Relaxed surfaces of Hf3Fe2Si3 (Cmcm)

Miller indices refer to the conventional cell with roughly a = 3.8 Å, b = 9.8 Å, c = 12.8 Å. A slab's termination, or an adsorbate's site, needn't be the most stable one. Unless it was free, the lattice is the bulk crystal's, which may come from another functional.

A (010) slab (12 Fe, 18 Hf and 18 Si atoms), relaxed in PBEsol:
48
Lattice="3.8019 0 0 0 12.7155 0 0 0 28.2293" pbc="T T F"
Hf 0 1.391 7.702
Hf 0 4.967 7.702
Si 1.901 6.904 7.699
Si 1.901 12.169 7.699
Hf 1.901 9.537 8.258
Si 1.901 3.179 8.438
Fe 0 7.423 8.821
Fe 0 11.65 8.821
Fe 1.901 1.009 9.445
Fe 1.901 5.349 9.445
Si 0 9.537 10.096
Hf 0 3.179 10.372
Si 0 0.501 10.532
Si 0 5.857 10.532
Hf 1.901 7.818 10.921
Hf 1.901 11.256 10.921
Hf 1.901 1.459 12.406
Hf 1.901 4.899 12.406
Si 0 6.912 12.763
Si 0 12.162 12.763
Hf 0 9.537 13.002
Si 0 3.179 13.283
Fe 1.901 7.387 13.842
Fe 1.901 11.686 13.842
Fe 0 1.03 14.387
Fe 0 5.328 14.387
Si 1.901 9.537 14.947
Hf 1.901 3.179 15.228
Si 1.901 0.554 15.467
Si 1.901 5.804 15.467
Hf 0 7.817 15.823
Hf 0 11.256 15.823
Hf 0 1.46 17.308
Hf 0 4.898 17.308
Si 1.901 6.858 17.697
Si 1.901 12.215 17.697
Hf 1.901 9.537 17.858
Si 1.901 3.179 18.134
Fe 0 7.366 18.784
Fe 0 11.707 18.784
Fe 1.901 1.065 19.408
Fe 1.901 5.292 19.408
Si 0 9.537 19.791
Hf 0 3.179 19.971
Si 0 0.546 20.53
Si 0 5.812 20.53
Hf 1.901 7.749 20.527
Hf 1.901 11.325 20.527

A (041) slab (20 Fe, 30 Hf and 30 Si atoms), relaxed in PBEsol with the first 34 atoms held:
80
Lattice="3.8019 0 0 1.9009 25.9025 0 0 0 28.8019" pbc="T T F"
Si 3.802 10.923 11.834
Fe 1.901 6.682 12.101
Hf 3.802 23.97 12.331
Hf 1.901 12.783 12.353
Hf 1.901 19.316 12.648
Si 3.802 21.337 12.603
Fe 3.802 0.331 12.742
Fe 1.901 2.473 12.915
Hf 1.901 9.391 13.009
Si 3.802 7.37 13.054
Hf 3.802 4.736 13.327
Hf 1.901 15.923 13.305
Fe 1.901 22.024 13.557
Si 3.802 17.783 13.824
Si 3.802 14.031 14.017
Si 3.802 2.191 14.056
Si 1.901 24.341 14.249
Fe 3.802 20.101 14.516
Hf 3.802 11.486 14.746
Hf 1.901 0.299 14.768
Si 3.802 8.853 15.019
Hf 1.901 6.832 15.064
Fe 1.901 13.749 15.157
Fe 3.802 15.891 15.331
Hf 3.802 22.809 15.424
Si 1.901 20.788 15.469
Hf 1.901 3.439 15.72
Hf 1.901 18.155 15.742
Fe 1.901 9.54 15.972
Si 3.802 5.299 16.239
Si 3.802 1.547 16.432
Si 1.901 15.609 16.471
Si 1.901 11.857 16.664
Fe 3.802 7.617 16.931
Si 1.901 20.173 7.517
Hf 1.901 22.747 7.818
Hf 3.802 18.389 7.994
Fe 3.802 21.125 8.563
Hf 3.802 14.965 8.682
Si 1.901 13.065 9.037
Si 1.901 16.847 9.093
Fe 1.901 19.186 9.638
Si 3.802 23.393 9.572
Si 1.901 7.881 10.08
Hf 1.901 10.576 10.061
Hf 1.901 25.173 10.135
Fe 3.802 12.769 10.24
Hf 3.802 5.999 10.415
Fe 1.901 14.909 10.467
Si 3.802 19.894 10.58
Hf 1.901 21.901 10.707
Hf 3.802 17.242 10.975
Hf 3.802 2.538 11.108
Fe 3.802 8.603 11.075
Si 1.901 0.615 11.512
Si 1.901 4.392 11.46
Si 3.802 14.641 11.63
Hf 1.901 24.887 17.107
Hf 3.802 13.716 17.204
Hf 3.802 20.272 17.432
Si 1.901 22.25 17.462
Fe 1.901 1.307 17.609
Hf 3.802 10.207 17.649
Fe 3.802 3.449 17.833
Si 1.901 8.296 17.949
Hf 1.901 5.614 18.013
Hf 3.802 16.864 18.155
Fe 3.802 22.967 18.414
Si 1.901 18.768 18.588
Si 1.901 14.881 18.892
Si 1.901 3.142 19.04
Si 3.802 25.278 18.991
Hf 3.802 1.254 19.395
Fe 1.901 21.085 19.461
Fe 3.802 15.042 19.928
Fe 1.901 16.938 20.131
Hf 1.901 23.715 20.086
Hf 3.802 19.233 20.374
Si 3.802 21.876 20.472
Si 3.802 16.775 21.258

A (130) slab (20 Fe, 30 Hf and 30 Si atoms), relaxed in PBEsol:
80
Lattice="7.5319 0 0 0 12.7155 0 0 0 26.6126" pbc="T T F"
Si 2.194 0.435 7.631
Si 2.194 5.923 7.631
Fe 4.323 1.101 7.932
Hf 7.275 1.462 7.917
Hf 7.275 4.896 7.917
Fe 4.323 5.256 7.932
Hf 2.531 3.179 8.244
Si 5.282 3.179 8.23
Si 2.735 9.537 8.379
Si 5.748 6.94 8.596
Si 5.748 12.133 8.596
Hf 5.295 9.537 8.896
Fe 3.527 7.396 8.978
Hf 0.806 7.816 8.989
Hf 0.806 11.258 8.989
Fe 3.527 11.677 8.978
Fe 1.791 1.088 9.874
Fe 1.791 5.27 9.874
Hf 4.561 1.467 10.299
Hf 4.561 4.891 10.299
Si 7.168 0.534 10.432
Si 7.168 5.823 10.432
Hf 7.338 3.179 10.528
Si 2.517 3.179 10.9
Si 7.448 9.537 10.856
Si 2.838 6.894 11.114
Hf 2.612 9.537 11.132
Si 2.838 12.179 11.114
Hf 5.451 7.841 11.439
Hf 5.451 11.233 11.439
Fe 0.72 7.398 11.655
Fe 0.72 11.675 11.655
Fe 6.413 1.019 12.479
Fe 6.413 5.339 12.479
Hf 1.609 1.439 12.717
Hf 1.609 4.919 12.717
Si 4.261 0.546 12.9
Si 4.261 5.812 12.9
Hf 4.438 3.179 13.056
Si 7.15 3.179 13.264
Si 4.602 9.537 13.349
Hf 7.314 9.537 13.556
Si 7.49 6.904 13.713
Si 7.49 12.169 13.713
Hf 2.611 7.797 13.896
Hf 2.611 11.277 13.896
Fe 5.338 7.376 14.133
Fe 5.338 11.697 14.133
Fe 3.5 1.041 14.957
Fe 3.5 5.317 14.957
Hf 6.301 1.483 15.174
Hf 6.301 4.875 15.174
Si 1.382 0.537 15.499
Hf 1.608 3.179 15.48
Si 1.382 5.821 15.499
Si 1.703 9.537 15.713
Si 4.304 3.179 15.757
Hf 4.414 9.537 16.084
Si 4.583 6.892 16.18
Si 4.583 12.181 16.18
Hf 7.191 7.825 16.314
Hf 7.191 11.249 16.314
Fe 2.429 7.446 16.738
Fe 2.429 11.628 16.738
Fe 0.693 1.038 17.635
Hf 3.414 1.458 17.623
Hf 3.414 4.9 17.623
Fe 0.693 5.319 17.635
Hf 6.457 3.179 17.716
Si 6.004 0.582 18.016
Si 6.004 5.775 18.016
Si 1.485 3.179 18.233
Hf 1.689 9.537 18.368
Si 6.47 9.537 18.382
Fe 7.428 7.459 18.68
Hf 4.477 7.82 18.695
Hf 4.477 11.253 18.695
Fe 7.428 11.614 18.68
Si 2.026 6.793 18.982
Si 2.026 12.281 18.982
